Crystal record: Mg3NiIn3Ge2 (P-62m)

The starting structure is a guess, made by putting other elements into a known structure and scaling its cell.

r2SCAN: meta-GGA DFT (our DFT code), gave the structure
PBEsol: plane-wave DFT (our DFT code), relaxed for itself
MACE-MPA-0: machine-learned potential, relaxed for itself
LDA: plane-wave DFT (VASP), at the r2SCAN geometry

Computing times, on virtual CPUs of a shared Intel Xeon server
Method | k-points | One run
r2SCAN (our DFT code) | 5×5×8 | 97 s on 2 CPUs
r2SCAN (VASP) | 5×5×8 | not given
PBEsol (our DFT code) | 5×5×8 | 84 s on 1 CPU
LDA (VASP) | 5×5×8 | not given
OFR2 (VASP) | 5×5×8 | not given
r2SCAN+rVV10 (our DFT code) | 5×5×8 | 96 s on 1 CPU
HSE06 (our DFT code) | 5×5×8 | 3 min on 6 CPUs
MACE-MPA-0 | n/a | under 1 s on 1 CPU
One run is the wall time to compute the 9-atom cell from scratch, at fixed geometry with those k-points, plus any analysis of its bands, orbitals and charges, which differs between methods.

The properties listed below are for a state with no moment on Ni. The density of states is a broadened average over interpolated bands, and can be 20% or more from the value at the Fermi level itself.

data_Mg3NiIn3Ge2
_symmetry_space_group_name_H-M 'P-62m'
_symmetry_Int_Tables_number 189
_cell_length_a 7.198
_cell_length_b 7.198
_cell_length_c 3.957
_cell_angle_alpha 90
_cell_angle_beta 90
_cell_angle_gamma 120
loop_
_atom_site_label
_atom_site_fract_x
_atom_site_fract_y
_atom_site_fract_z
Mg1 0 0.6122 0
Ni1 0 0 0
Ge1 0.3333 0.6667 0.5
In1 0 0.2486 0.5

At 0 K, PBEsol finds no imaginary vibration at the zone centre, though MACE-MPA-0 finds a vibration that is very soft or unstable.

Formation energy (eV/atom): r2SCAN gives −0.132, PBEsol gives −0.140, MACE-MPA-0 gives −0.112
Volume per atom (Å³): r2SCAN gives 19.73, PBEsol gives 19.57, MACE-MPA-0 gives 20.31
Bulk modulus (GPa): PBEsol gives 65, MACE-MPA-0 gives 55
Density of states at E_F (states/eV per atom): r2SCAN gives 0.21, PBEsol gives 0.30, LDA gives 0.29
Shear modulus (GPa): PBEsol gives 20, MACE-MPA-0 gives 13
Debye temperature from elasticity (K): PBEsol gives 229, MACE-MPA-0 gives 189
Highest phonon at Γ (cm⁻¹): PBEsol gives 209, MACE-MPA-0 gives 194

It has no band gap in r2SCAN. It has none in HSE06 either.